Relaxed structures from a DFT study of interstitial H near the interface of amorphous HfO2 on amorphous In2O3

They can include metastable forms and reference structures, such as a clean host or a free molecule. Learned potentials proposed many of the starting structures, and made any amorphous part.

A periodic cell (HHf40In52O158, charge -1), relaxed in r2SCAN:
251
Lattice="11 0 0 0 11 0 0 0 26.2338" pbc="T T T"
O 10.882 9.299 0.029
O 1.753 3.527 0.06
O 9.45 6.952 0.201
Hf 7.667 8.07 0.23
O 5.712 9.342 0.324
Hf 5.776 5.301 0.366
O 7.573 0.516 0.504
O 4.038 6.293 0.504
O 0.873 0.668 0.561
In 9.643 10.991 0.573
In 2.034 5.527 0.681
O 9.932 4.224 1.114
O 2.764 9.811 1.065
In 0.37 2.658 1.245
In 4.023 8.196 1.315
In 5.601 0.278 1.372
O 3.696 1.351 1.581
O 6.644 6.995 1.578
H 3.318 4.039 1.677
O 8.733 9.214 1.66
In 10.959 8.314 1.942
O 9.628 1.617 1.965
O 1.899 7.393 2.027
In 7.92 3.055 2.075
O 5.82 4.54 2.191
In 2.07 0.211 2.456
O 6.182 1.927 2.537
O 1.206 4.936 2.703
In 4.333 3.092 2.762
In 10.152 5.249 3.055
O 0.335 10.055 3.137
O 1.194 2.014 3.175
O 8.146 4.823 3.317
In 7.573 9.364 3.33
O 5.669 10.245 3.317
O 4.43 7.5 3.368
In 6.344 6.144 3.496
O 10.218 7.268 3.622
In 2.436 6.488 3.837
In 10.181 1.519 4.006
O 8.197 2.191 4.145
O 3.527 4.614 4.317
O 7.325 7.716 4.441
In 1.563 3.69 4.539
O 2.793 10.647 4.482
In 6.401 1.072 4.587
O 10.429 3.641 4.558
O 4.45 2.11 4.652
In 4.362 9.122 4.807
O 8.059 10.627 4.883
In 0.952 9.686 5.126
O 2.392 8.103 5.288
In 8.202 3.879 5.359
O 6.32 5.23 5.43
In 9.108 7.483 5.518
O 1.327 5.648 5.598
O 10.74 0.493 5.692
In 4.787 3.846 5.898
In 3.273 0.962 6.111
O 9.092 5.554 6.081
O 5.223 10.849 6.182
O 1.828 2.555 6.282
O 6.685 2.618 6.251
O 10.479 8.861 6.412
O 4.768 8.037 6.601
In 9.047 10.458 6.683
In 10.829 4.989 7.024
In 2.702 6.75 7.004
In 6.131 6.458 7.178
O 7.763 8.053 7.155
O 4.271 5.307 7.391
In 0.392 1.6 7.511
O 4.208 2.405 7.49
O 9.83 3.113 7.482
O 1.961 10.914 7.545
In 6.057 1.455 7.833
In 5.837 9.419 7.868
O 7.484 10.863 8.085
O 1.638 5.022 8.163
O 10.218 0.057 8.382
O 10.258 6.556 8.389
In 3.03 3.649 8.648
O 7.378 5.21 8.622
O 1.836 7.726 8.605
In 0.425 9.22 8.59
O 4.774 0.007 8.988
In 8.391 7.21 9.055
O 6.051 7.703 9.079
In 8.785 3.53 9.313
O 1.566 2.164 9.367
In 2.719 0.337 9.56
O 6.688 2.425 9.589
O 9.627 8.894 9.731
In 0.816 6.065 9.761
In 8.698 10.836 9.991
O 10.494 4.409 10.066
In 6.11 4.524 10.163
O 4.133 4.143 10.279
O 1.413 9.984 10.423
O 9.382 1.824 10.626
In 5.64 0.848 10.832
O 6.717 10.021 10.838
In 0.387 2.87 11.096
In 5.744 8.02 11.147
O 7.973 7.319 11.174
O 3.65 1.097 11.328
O 7.881 4.282 11.314
O 3.63 7.442 11.252
O 0.525 7.17 11.484
O 1.734 4.738 11.552
O 5.783 5.92 11.735
In 9.735 8.281 11.826
In 2.055 8.621 11.858
In 3.714 5.433 11.995
O 9.063 10.305 12.067
In 8.318 2.607 12.431
O 6.762 1.216 12.494
In 7.705 5.885 12.745
O 0.996 1.599 12.762
O 10.262 3.681 12.89
In 3.085 2.204 13.01
In 0.262 5.51 12.957
O 4.457 3.7 13.155
O 5.854 8.682 13.191
In 7.209 10.274 13.208
O 0.241 9.063 13.312
O 9.534 6.802 13.417
In 10.488 10.99 13.378
O 3.142 9.085 13.567
O 9.283 1.582 14.03
O 7.214 3.494 14.182
O 4.002 6.101 14.177
O 1.591 3.975 14.261
O 3.66 1.018 14.61
Hf 0.144 2.67 14.622
O 6.74 6.027 14.589
Hf 4.547 8.114 14.726
O 8.773 9.324 14.677
Hf 5.414 4.328 14.822
O 0.802 6.468 14.754
In 2.255 10.435 14.845
O 6.898 0.36 15.147
Hf 10.459 8.041 15.142
O 0.517 0.557 15.163
Hf 2.441 5.523 15.541
Hf 7.94 2.212 15.619
O 9.69 3.647 15.66
O 6.206 8.447 15.844
O 1.21 8.849 15.751
O 3.596 3.873 15.956
O 3.884 9.764 16.085
Hf 4.924 0.629 16.211
O 5.898 2.614 16.263
O 9.236 6.548 16.275
O 3.354 7.205 16.345
Hf 7.158 6.843 16.456
Hf 8.078 10.074 16.49
O 9.134 0.837 16.604
O 0.881 2.453 16.631
O 5.699 5.371 16.717
O 10.047 9.39 16.92
Hf 9.394 4.747 17.292
Hf 0.079 0.761 17.424
O 1.717 5.067 17.374
Hf 2.264 8.509 17.421
O 8.034 3.241 17.476
O 6.254 10.732 17.49
O 3.642 1.165 17.633
Hf 2.558 3.133 17.659
O 7.841 8.375 17.774
O 1.504 10.405 17.909
Hf 6.231 3.987 18.008
O 0.64 7.486 18.139
O 7.646 5.619 18.246
O 4.392 3.425 18.568
O 10.588 4.442 18.801
Hf 9.901 8.621 18.83
O 8.474 10.379 18.847
O 1.481 1.67 18.974
O 10.067 1.536 19.074
Hf 6.562 9.683 19.142
O 3.185 9.056 19.209
Hf 2.909 0.151 19.393
Hf 1.187 5.818 19.382
O 5.824 7.849 19.373
O 3.112 6.316 19.524
O 2.113 3.891 19.637
O 9.052 7.174 19.905
O 4.963 10.737 19.923
O 6.132 4.443 20.079
Hf 0.214 2.918 20.153
Hf 7.134 6.388 20.204
O 10.468 9.875 20.295
Hf 8.93 0.576 20.476
Hf 4.088 3.624 20.544
Hf 4.007 7.665 20.519
O 7.189 1.76 20.613
O 0.497 7.402 20.656
O 3.611 1.672 20.828
O 7.177 10.212 21.091
O 0.264 4.88 21.198
O 1.894 10.712 21.218
O 8.4 5.116 21.288
O 9.543 2.482 21.368
O 5.467 6.618 21.47
Hf 5.617 0.739 21.582
Hf 7.434 3.46 21.841
Hf 9.88 6.493 21.843
Hf 0.82 9.057 21.766
O 3.176 4.705 21.933
O 1.01 2.445 22.038
O 7.769 7.584 21.99
O 5.369 2.813 22.139
O 2.759 8.05 22.057
O 9.296 0.115 22.439
O 9.994 8.476 22.655
O 4.229 10.855 22.742
Hf 2.445 1.032 22.814
Hf 8.05 9.512 22.924
Hf 1.283 4.397 23.055
O 6.426 4.752 23.212
O 0.633 6.426 23.193
Hf 10.183 1.806 23.345
Hf 6.445 6.777 23.357
O 6.739 0.293 23.535
O 8.163 2.724 23.526
Hf 4.394 4.398 23.61
O 2.982 2.796 23.713
O 6.17 8.809 23.706
O 0.764 0.544 23.831
O 9.185 6.205 23.859
O 4.526 6.473 23.878
O 1.118 8.938 23.892
Hf 2.584 7.26 24.02
O 10.691 3.702 24.124
O 2.551 5.211 24.399
Hf 4.968 10.254 24.573
Hf 10.462 7.733 24.718
O 3.077 0.432 24.829
O 8.619 8.979 24.831
O 3.449 8.864 24.985
O 9.354 1.217 25.112
Hf 7.327 1.696 25.107
In 9.208 4.79 25.434
O 6.911 6.48 25.362
O 4.814 3.865 25.528
Hf 1.694 10.147 25.524
O 5.363 1.091 25.569
O 1.206 7.038 25.661
In 3.388 2.274 25.875
O 7.496 3.608 26.179

A periodic cell (HHf40In52O158, charge -1), relaxed in r2SCAN:
251
Lattice="11 0 0 0 11 0 0 0 26.2338" pbc="T T T"
O 9.534 7.074 0.171
Hf 7.681 8.163 0.197
O 5.926 9.51 0.191
Hf 5.51 5.563 0.293
O 0.028 4.587 0.398
O 3.839 6.552 0.525
In 9.853 0.265 0.61
O 1.058 0.84 0.575
In 1.809 5.737 0.564
O 7.77 0.905 0.691
O 2.732 3.689 0.992
O 2.757 9.646 1.111
In 5.777 0.332 1.43
In 0.774 2.92 1.406
O 3.799 1.257 1.6
O 6.399 7.205 1.577
In 4.334 8.321 1.583
O 8.69 9.17 1.663
O 9.897 2.028 1.899
In 10.702 8.32 1.888
In 7.925 2.924 2.03
O 5.532 4.643 2.052
O 1.495 7.256 2.086
In 2.133 0.139 2.454
O 6.092 2.084 2.628
In 4.186 3.072 2.683
H 7.299 0.051 2.801
O 0.991 4.755 2.918
O 8.205 4.779 3.039
O 5.179 9.773 3.021
O 0.155 10.214 3.035
O 1.366 1.951 3.282
In 7.346 9.326 3.304
In 6.339 6 3.445
O 4.267 7.226 3.51
In 10.118 5.349 3.618
In 2.306 6.385 3.796
O 10.178 7.473 3.822
In 10.282 1.447 3.911
O 8.252 2.054 4.123
O 3.479 4.417 4.198
O 7.211 7.623 4.367
O 2.594 10.538 4.519
In 6.401 1.035 4.592
O 4.396 1.931 4.662
In 1.551 3.576 4.673
O 10.417 3.443 4.789
In 4.157 8.978 4.833
In 0.71 9.532 4.985
O 7.705 10.396 5.124
O 2.193 8.024 5.264
O 6.372 5.027 5.405
In 8.268 3.641 5.52
O 1.292 5.557 5.596
In 8.911 7.564 5.596
O 10.662 0.466 5.688
O 9.206 5.527 5.681
In 4.777 3.685 5.824
In 3.184 0.821 6.134
O 5.029 10.63 6.18
O 6.689 2.424 6.279
O 1.828 2.516 6.438
O 10.325 8.9 6.489
O 4.572 7.865 6.642
In 8.963 10.567 6.705
In 10.742 4.96 7.005
In 2.61 6.717 6.994
In 5.988 6.309 7.162
O 7.54 7.855 7.157
O 4.155 5.158 7.257
O 9.633 3.126 7.447
In 0.308 1.587 7.527
O 4.187 2.306 7.478
O 1.849 10.884 7.642
In 5.691 9.319 7.841
In 5.979 1.354 7.909
O 7.371 10.755 8.14
O 1.542 5.004 8.153
O 10.061 6.449 8.324
O 10.1 0.125 8.417
In 2.955 3.601 8.546
O 7.262 5.138 8.604
O 1.675 7.692 8.569
In 0.372 9.29 8.568
O 4.684 10.936 9.048
In 8.249 7.18 9.067
O 5.931 7.657 9.109
In 8.694 3.51 9.35
O 1.484 2.166 9.371
In 2.643 0.348 9.619
O 6.603 2.372 9.635
In 0.685 6.071 9.712
O 9.55 8.867 9.681
O 10.425 4.386 10.044
In 8.601 10.811 10.01
O 4.025 4.187 10.192
In 6.018 4.465 10.188
O 1.327 9.981 10.453
O 9.315 1.814 10.641
In 5.555 0.809 10.897
O 6.658 10.001 10.902
In 0.345 2.879 11.097
O 7.914 7.308 11.172
In 5.666 8.01 11.164
O 7.816 4.265 11.309
O 3.558 7.437 11.253
O 3.575 1.139 11.364
O 0.459 7.156 11.45
O 1.667 4.727 11.552
O 5.723 5.903 11.726
In 9.685 8.272 11.797
In 1.988 8.608 11.87
In 3.646 5.425 11.963
O 9.035 10.29 12.061
In 8.273 2.592 12.436
O 6.721 1.198 12.523
O 0.947 1.594 12.746
In 7.658 5.875 12.734
O 10.222 3.683 12.89
In 0.21 5.513 12.938
In 3.023 2.267 13.056
O 4.46 3.711 13.118
O 5.83 8.655 13.203
In 7.186 10.251 13.219
O 0.203 9.051 13.291
In 10.486 10.998 13.332
O 9.493 6.801 13.398
O 3.122 9.094 13.553
O 9.264 1.574 14.021
O 7.208 3.509 14.175
O 1.608 3.928 14.229
O 3.973 6.1 14.159
O 3.648 1.033 14.608
Hf 0.119 2.666 14.611
O 6.713 6.04 14.576
O 0.778 6.443 14.733
Hf 4.521 8.107 14.72
O 8.739 9.306 14.673
Hf 5.4 4.339 14.805
In 2.246 10.449 14.832
O 6.895 0.367 15.147
O 0.5 0.558 15.14
Hf 10.444 8.044 15.123
Hf 2.429 5.522 15.522
Hf 7.936 2.225 15.616
O 9.685 3.657 15.656
O 1.206 8.84 15.716
O 3.598 3.878 15.929
O 6.166 8.442 15.852
O 3.863 9.772 16.083
Hf 4.928 0.642 16.195
O 5.9 2.623 16.255
O 9.236 6.555 16.26
O 3.342 7.196 16.335
Hf 7.153 6.857 16.442
Hf 8.085 10.092 16.48
O 9.14 0.852 16.589
O 0.897 2.464 16.606
O 5.701 5.381 16.706
O 10.055 9.394 16.886
Hf 9.398 4.764 17.291
Hf 0.093 0.781 17.402
O 1.739 5.076 17.366
Hf 2.28 8.543 17.388
O 8.04 3.253 17.473
O 6.254 10.743 17.48
O 3.669 1.191 17.627
Hf 2.575 3.143 17.649
O 7.843 8.391 17.751
O 1.533 10.438 17.864
Hf 6.243 4.011 18.002
O 0.667 7.507 18.126
O 7.654 5.639 18.237
O 4.403 3.465 18.552
O 10.614 4.475 18.786
Hf 9.927 8.641 18.799
O 8.492 10.396 18.808
O 10.089 1.58 19.031
O 1.504 1.691 18.953
Hf 6.579 9.691 19.119
O 3.168 9.059 19.205
Hf 2.932 0.17 19.378
Hf 1.216 5.849 19.371
O 5.841 7.854 19.359
O 2.137 3.914 19.631
O 3.157 6.291 19.564
O 9.077 7.2 19.877
O 4.968 10.722 19.914
Hf 0.249 2.947 20.132
O 6.137 4.487 20.074
Hf 7.153 6.421 20.208
O 10.522 9.914 20.226
Hf 8.947 0.617 20.419
Hf 4.099 3.679 20.526
Hf 4.042 7.684 20.514
O 7.209 1.807 20.57
O 0.534 7.429 20.649
O 3.677 1.716 20.769
O 7.199 10.255 21.044
O 0.3 4.928 21.179
O 1.942 10.767 21.209
O 9.588 2.508 21.322
O 8.439 5.144 21.262
Hf 5.633 0.781 21.542
O 5.495 6.667 21.513
Hf 0.866 9.11 21.722
Hf 7.462 3.495 21.809
Hf 9.906 6.543 21.823
O 1.101 2.491 21.991
O 3.207 4.734 21.979
O 7.812 7.617 21.952
O 2.805 8.061 22.049
O 5.383 2.855 22.137
O 9.34 0.139 22.357
O 10.026 8.545 22.614
O 4.266 10.947 22.735
Hf 2.48 1.075 22.837
Hf 8.056 9.575 22.874
Hf 1.317 4.464 23.03
O 6.474 4.783 23.168
O 0.631 6.466 23.226
Hf 10.237 1.817 23.28
Hf 6.554 6.796 23.38
O 6.792 0.322 23.499
O 8.211 2.759 23.474
Hf 4.46 4.407 23.61
O 6.178 8.826 23.618
O 0.818 0.621 23.818
O 3.009 2.831 23.818
O 9.161 6.303 23.825
O 1.177 9.053 23.8
O 10.739 3.696 23.999
O 4.618 6.431 24.016
Hf 2.662 7.33 24.018
O 2.516 5.249 24.501
Hf 5.064 10.308 24.55
Hf 10.478 7.889 24.659
O 8.593 9.011 24.778
O 3.15 0.434 24.881
O 3.552 8.934 24.887
O 9.38 1.135 24.995
Hf 7.449 1.804 25.1
In 9.404 4.868 25.373
O 6.937 6.52 25.41
O 4.994 3.897 25.498
O 5.509 1.144 25.597
O 1.299 7.415 25.593
Hf 1.801 10.073 25.569
In 3.583 2.243 25.883
O 7.893 3.609 26.168
O 10.869 9.499 26.222

A periodic cell (HHf40In52O158, net moment 1 μB), relaxed in r2SCAN:
251
Lattice="11 0 0 0 11 0 0 0 26.2338" pbc="T T T"
O 10.931 9.551 0.027
Hf 7.699 8.1 0.193
O 5.846 9.491 0.23
Hf 5.47 5.535 0.303
O 9.544 7.215 0.29
O 10.973 4.631 0.375
O 1.192 0.973 0.534
In 10.134 0.414 0.558
In 1.763 5.78 0.639
O 3.819 6.534 0.561
O 7.785 0.6 0.729
O 2.71 3.759 1.01
H 7.969 10.662 1.016
O 2.85 9.734 1.119
In 5.595 0.347 1.384
In 0.754 3.046 1.492
In 4.356 8.333 1.512
O 3.74 1.347 1.608
O 6.398 7.227 1.616
O 8.542 9.333 1.665
O 9.864 2.063 1.865
In 10.677 8.393 1.914
In 7.898 3.039 2.091
O 5.593 4.624 2.073
O 1.478 7.335 2.123
In 2.115 0.201 2.466
O 6.129 2.008 2.54
In 4.192 3.129 2.694
O 0.974 4.827 2.893
O 8.25 4.934 2.892
O 0.154 10.278 3.009
O 5.537 10.139 3.174
O 1.325 2.002 3.298
In 7.425 9.211 3.377
In 6.426 5.998 3.459
O 4.259 7.476 3.464
In 10.116 5.422 3.65
In 2.331 6.489 3.823
O 10.024 7.559 3.784
In 10.223 1.492 3.916
O 8.198 2.158 4.084
O 3.472 4.538 4.176
O 7.13 7.605 4.532
O 2.633 10.596 4.491
In 6.323 1.019 4.559
O 4.365 2.029 4.616
O 10.399 3.483 4.75
In 1.543 3.649 4.678
In 4.185 9.069 4.891
O 7.886 10.551 4.887
In 0.73 9.626 5.012
O 2.197 8.098 5.299
O 6.4 5.02 5.405
In 8.277 3.621 5.625
O 1.244 5.629 5.571
O 10.663 0.514 5.678
O 9.203 5.536 5.683
In 8.93 7.564 5.691
In 4.772 3.739 5.826
In 3.181 0.888 6.136
O 5.064 10.696 6.151
O 6.671 2.395 6.253
O 1.814 2.572 6.431
O 10.33 8.949 6.485
O 4.575 7.924 6.673
In 8.946 10.598 6.67
In 10.742 4.984 7.032
In 2.605 6.769 7.018
O 4.154 5.21 7.245
In 5.993 6.351 7.165
O 7.54 7.923 7.206
O 9.614 3.144 7.433
In 0.312 1.607 7.537
O 4.186 2.351 7.46
O 1.853 10.918 7.616
In 5.973 1.382 7.911
In 5.686 9.341 7.906
O 1.553 5.051 8.142
O 7.37 10.773 8.094
O 10.058 6.504 8.306
O 10.088 0.142 8.403
In 2.951 3.631 8.551
O 7.271 5.154 8.596
O 1.672 7.731 8.6
In 0.348 9.311 8.579
O 4.676 10.964 9.032
In 8.241 7.192 9.1
O 5.92 7.642 9.133
O 1.486 2.187 9.368
In 8.683 3.507 9.361
In 2.633 0.361 9.618
O 6.605 2.389 9.639
In 0.68 6.099 9.717
O 9.542 8.881 9.703
O 10.432 4.393 9.995
In 8.597 10.821 10.006
O 4.028 4.195 10.196
In 6.02 4.494 10.184
O 1.31 10.007 10.465
O 9.319 1.821 10.651
In 5.553 0.825 10.898
O 6.647 10.009 10.877
In 0.343 2.902 11.093
O 7.904 7.321 11.2
In 5.655 8.009 11.185
O 7.819 4.274 11.316
O 3.552 7.433 11.263
O 3.572 1.129 11.368
O 0.449 7.165 11.464
O 1.656 4.735 11.551
O 5.718 5.901 11.748
In 9.678 8.283 11.815
In 1.986 8.616 11.861
In 3.64 5.419 11.968
O 9.02 10.298 12.073
In 8.267 2.595 12.441
O 6.715 1.201 12.531
O 0.946 1.605 12.748
In 7.658 5.875 12.746
O 10.22 3.688 12.89
In 0.21 5.519 12.948
In 3.025 2.248 13.059
O 4.449 3.704 13.129
O 5.82 8.665 13.219
In 7.18 10.255 13.22
In 10.504 0.021 13.294
O 0.192 9.062 13.307
O 9.493 6.801 13.416
O 3.107 9.069 13.565
O 9.262 1.571 14.026
O 7.199 3.502 14.188
O 1.602 3.927 14.24
O 3.968 6.086 14.176
O 3.639 1.015 14.618
Hf 0.114 2.664 14.612
O 6.706 6.033 14.587
Hf 4.513 8.093 14.728
O 8.707 9.267 14.693
Hf 5.392 4.329 14.807
O 0.771 6.435 14.752
In 2.232 10.43 14.833
O 0.492 0.55 15.141
Hf 10.43 8.035 15.12
O 6.885 0.356 15.156
Hf 2.421 5.508 15.529
Hf 7.931 2.212 15.618
O 9.681 3.649 15.662
O 1.192 8.825 15.732
O 3.59 3.86 15.944
O 6.149 8.421 15.881
O 3.848 9.756 16.096
Hf 4.92 0.622 16.195
O 5.895 2.606 16.27
O 9.233 6.542 16.284
Hf 7.144 6.837 16.447
O 3.336 7.178 16.352
Hf 8.073 10.075 16.478
O 9.127 0.833 16.596
O 0.885 2.449 16.617
O 5.697 5.361 16.717
O 10.048 9.392 16.901
Hf 9.397 4.747 17.297
Hf 0.081 0.752 17.388
O 1.734 5.059 17.384
Hf 2.269 8.521 17.389
O 8.04 3.237 17.48
O 6.243 10.712 17.483
O 3.66 1.173 17.635
Hf 2.57 3.121 17.645
O 7.841 8.367 17.772
O 1.526 10.415 17.875
Hf 6.237 3.984 18.001
O 0.659 7.487 18.157
O 7.646 5.615 18.255
O 4.398 3.444 18.565
O 10.607 4.448 18.806
Hf 9.903 8.607 18.791
O 8.475 10.373 18.822
O 10.08 1.539 19.039
O 1.494 1.661 18.961
Hf 6.57 9.657 19.114
O 3.159 9.018 19.224
Hf 2.916 0.142 19.362
Hf 1.214 5.816 19.378
O 5.843 7.817 19.391
O 2.126 3.878 19.646
O 3.165 6.23 19.6
O 9.085 7.156 19.903
O 4.958 10.711 19.891
Hf 0.24 2.912 20.125
O 6.146 4.447 20.096
Hf 7.159 6.382 20.214
O 10.505 9.861 20.241
Hf 8.942 0.575 20.419
Hf 4.085 3.662 20.529
Hf 4.038 7.644 20.522
O 7.205 1.769 20.581
O 0.541 7.375 20.689
O 3.663 1.688 20.786
O 7.174 10.211 21.06
O 0.293 4.886 21.206
O 1.938 10.728 21.214
O 9.58 2.468 21.333
O 8.433 5.111 21.309
Hf 5.613 0.752 21.506
O 5.495 6.622 21.542
Hf 0.861 9.072 21.723
Hf 7.442 3.459 21.81
Hf 9.915 6.502 21.842
O 1.085 2.433 21.996
O 3.199 4.703 22.001
O 7.818 7.569 21.986
O 5.369 2.823 22.147
O 2.808 8.021 22.067
O 9.338 0.088 22.365
O 10.026 8.497 22.642
O 4.281 10.895 22.722
Hf 2.493 1.033 22.814
Hf 8.059 9.515 22.872
Hf 1.323 4.42 23.036
Hf 10.263 1.752 23.243
O 6.478 4.728 23.215
O 0.627 6.423 23.261
Hf 6.54 6.745 23.389
O 6.807 0.265 23.528
O 8.188 2.694 23.486
Hf 4.452 4.362 23.629
O 6.191 8.774 23.667
O 0.84 0.569 23.825
O 2.975 2.802 23.822
O 1.174 9.01 23.807
O 9.177 6.262 23.908
O 10.737 3.617 23.994
Hf 2.65 7.274 24.018
O 4.616 6.388 24.053
O 2.508 5.216 24.506
Hf 5.072 10.282 24.538
Hf 10.483 7.859 24.687
O 8.598 8.991 24.796
O 3.186 0.408 24.864
O 3.555 8.892 24.889
O 9.402 1.092 24.997
Hf 7.471 1.685 25.06
In 9.381 4.689 25.299
O 6.93 6.463 25.449
O 4.943 3.874 25.534
Hf 1.861 10.031 25.538
O 5.524 1.127 25.6
O 1.306 7.421 25.619
In 3.454 2.254 25.892
O 7.894 3.429 26.175

A periodic cell (HHf40In52O158, charge -1), relaxed in r2SCAN:
251
Lattice="11 0 0 0 11 0 0 0 26.2338" pbc="T T T"
Hf 5.372 5.682 0.196
O 9.493 7.171 0.227
Hf 7.688 8.19 0.184
O 5.839 9.565 0.203
O 10.895 4.569 0.448
O 3.696 6.658 0.402
In 9.83 0.224 0.595
O 1.034 0.853 0.551
O 7.753 0.924 0.733
In 1.688 5.732 0.686
O 2.641 3.727 0.912
O 2.716 9.7 1.104
In 5.751 0.483 1.322
In 0.717 2.902 1.424
In 4.29 8.395 1.435
O 3.775 1.256 1.526
O 6.351 7.326 1.574
O 8.675 9.382 1.609
In 8.065 2.956 1.919
H 5.775 3.513 1.853
In 10.695 8.381 1.898
O 9.932 1.895 1.961
O 5.263 4.848 2.016
O 5.984 2.541 2.089
O 1.453 7.296 2.149
In 2.081 0.17 2.452
In 3.779 3.047 2.739
O 8.144 4.87 2.823
O 0.932 4.794 2.891
O 0.138 10.265 3.108
O 1.721 2.13 3.187
O 5.777 10.406 3.151
In 7.533 9.25 3.314
In 6.361 6.029 3.389
O 4.219 7.548 3.403
In 10.033 5.371 3.519
O 9.897 7.495 3.672
O 7.93 2.098 3.909
In 2.295 6.444 3.851
In 9.881 1.178 3.963
O 3.37 4.519 4.245
O 10.235 3.269 4.546
O 7.073 7.663 4.469
O 2.68 10.559 4.482
O 4.452 2.003 4.564
In 6.316 0.904 4.675
In 1.35 3.606 4.699
O 8.179 10.595 4.8
In 4.181 9.001 4.931
In 0.792 9.638 5.096
O 6.39 5.023 5.348
O 2.204 8.039 5.336
In 8.244 3.593 5.495
O 9.228 5.478 5.605
O 1.149 5.589 5.582
In 8.912 7.52 5.609
O 10.709 0.492 5.728
In 4.765 3.736 5.769
In 3.199 0.886 6.105
O 5.116 10.641 6.122
O 6.734 2.359 6.274
O 1.821 2.55 6.416
O 10.356 8.86 6.48
O 4.584 7.892 6.713
In 8.995 10.493 6.734
In 2.602 6.715 7.043
In 10.699 5.006 7.083
O 4.172 5.177 7.241
In 6.013 6.316 7.152
O 7.567 7.893 7.17
O 4.216 2.328 7.416
O 9.643 3.132 7.397
In 0.323 1.598 7.548
O 1.89 10.885 7.591
In 6.007 1.391 7.939
In 5.705 9.319 7.924
O 1.568 5.029 8.147
O 7.39 10.749 8.099
O 10.135 0.103 8.437
O 10.078 6.513 8.359
In 2.981 3.609 8.527
O 7.292 5.139 8.586
O 1.708 7.699 8.639
In 0.371 9.263 8.609
O 4.704 10.955 9.024
In 8.245 7.188 9.104
O 5.973 7.625 9.146
In 8.7 3.482 9.331
O 1.52 2.167 9.364
In 2.654 0.336 9.6
O 6.624 2.381 9.666
O 9.549 8.867 9.72
In 0.722 6.065 9.75
O 10.458 4.358 9.958
In 8.617 10.809 10.021
O 4.049 4.183 10.185
In 6.045 4.491 10.182
O 1.331 9.997 10.476
O 9.341 1.807 10.649
In 5.57 0.807 10.908
O 6.666 9.997 10.889
In 0.362 2.888 11.082
O 7.919 7.31 11.22
In 5.686 7.994 11.201
O 7.852 4.273 11.304
O 3.581 7.426 11.273
O 3.587 1.099 11.367
O 1.669 4.737 11.54
O 0.471 7.161 11.483
O 5.739 5.882 11.759
In 9.694 8.27 11.828
In 2.011 8.609 11.868
In 3.66 5.408 11.958
O 9.038 10.288 12.088
In 8.284 2.59 12.426
O 6.734 1.196 12.539
O 0.97 1.609 12.748
In 7.69 5.852 12.754
O 10.239 3.687 12.876
In 3.051 2.231 13.043
In 0.234 5.515 12.965
O 4.457 3.7 13.129
O 5.835 8.668 13.229
In 7.2 10.251 13.232
In 10.53 0.026 13.285
O 0.209 9.064 13.321
O 9.516 6.794 13.429
O 3.124 9.071 13.572
O 9.282 1.577 14.018
O 7.22 3.521 14.172
O 1.604 3.952 14.24
O 3.993 6.088 14.178
O 3.657 1.016 14.615
Hf 0.132 2.67 14.607
O 6.728 6.047 14.586
Hf 4.53 8.096 14.733
O 8.719 9.261 14.71
Hf 5.406 4.343 14.801
O 0.797 6.454 14.758
In 2.249 10.433 14.839
O 0.51 0.555 15.137
Hf 10.456 8.048 15.13
O 6.907 0.367 15.157
Hf 2.441 5.521 15.53
Hf 7.948 2.225 15.604
O 9.699 3.664 15.648
O 1.218 8.835 15.747
O 3.605 3.867 15.934
O 6.155 8.432 15.89
O 3.866 9.766 16.104
Hf 4.937 0.635 16.195
O 5.911 2.621 16.251
O 9.258 6.56 16.282
Hf 7.167 6.854 16.441
O 3.357 7.187 16.355
Hf 8.095 10.095 16.487
O 9.148 0.856 16.586
O 0.904 2.455 16.607
O 5.711 5.378 16.708
O 10.077 9.426 16.905
Hf 9.413 4.762 17.285
Hf 0.102 0.757 17.384
O 1.753 5.071 17.377
Hf 2.302 8.535 17.403
O 8.053 3.252 17.463
O 6.26 10.734 17.481
O 3.678 1.185 17.631
Hf 2.585 3.13 17.639
O 7.858 8.384 17.768
O 1.552 10.427 17.879
Hf 6.256 4.002 17.991
O 0.679 7.504 18.145
O 7.663 5.633 18.239
O 4.418 3.452 18.546
O 10.626 4.461 18.782
Hf 9.935 8.633 18.796
O 8.493 10.394 18.808
O 10.101 1.563 19.018
O 1.514 1.675 18.954
Hf 6.582 9.679 19.114
O 3.176 9.038 19.246
Hf 2.938 0.157 19.376
Hf 1.23 5.837 19.367
O 5.843 7.845 19.398
O 2.148 3.898 19.627
O 3.172 6.274 19.585
O 9.105 7.173 19.875
O 4.98 10.736 19.894
Hf 0.26 2.933 20.111
O 6.155 4.479 20.072
Hf 7.166 6.413 20.197
O 10.525 9.892 20.237
Hf 8.962 0.606 20.404
Hf 4.109 3.67 20.51
O 7.224 1.799 20.554
Hf 4.043 7.658 20.559
O 0.559 7.418 20.672
O 3.67 1.709 20.784
O 7.203 10.247 21.034
O 0.31 4.92 21.165
O 1.948 10.744 21.215
O 9.603 2.497 21.31
O 8.447 5.144 21.279
Hf 5.649 0.776 21.521
O 5.511 6.636 21.548
Hf 0.881 9.09 21.743
Hf 7.473 3.486 21.788
Hf 9.919 6.542 21.816
O 7.826 7.624 21.936
O 1.1 2.469 21.985
O 3.226 4.734 21.955
O 5.402 2.85 22.12
O 2.816 8.017 22.114
O 9.354 0.129 22.347
O 10.034 8.54 22.627
O 4.274 10.921 22.7
Hf 2.507 1.075 22.804
Hf 8.06 9.571 22.854
Hf 1.332 4.464 23.002
O 6.507 4.759 23.19
O 0.585 6.433 23.238
Hf 10.26 1.792 23.256
O 8.24 2.734 23.446
Hf 6.61 6.773 23.381
O 6.806 0.304 23.459
Hf 4.475 4.407 23.583
O 6.186 8.806 23.626
O 0.845 0.589 23.811
O 3.034 2.832 23.783
O 9.101 6.319 23.838
O 1.174 9.013 23.842
O 10.764 3.668 23.989
O 4.672 6.41 24.1
Hf 2.661 7.307 24.107
O 2.541 5.234 24.44
Hf 5.061 10.308 24.514
Hf 10.466 7.888 24.676
O 3.171 0.465 24.845
O 8.582 9.047 24.779
O 3.533 8.958 24.92
O 9.387 1.092 24.981
Hf 7.475 1.779 25.054
In 9.403 4.813 25.279
O 6.931 6.557 25.435
O 5.519 1.179 25.487
O 4.975 3.942 25.503
Hf 1.785 10.157 25.526
O 1.219 7.302 25.608
In 3.582 2.29 25.85
O 7.936 3.561 26.076
O 10.89 9.494 26.212
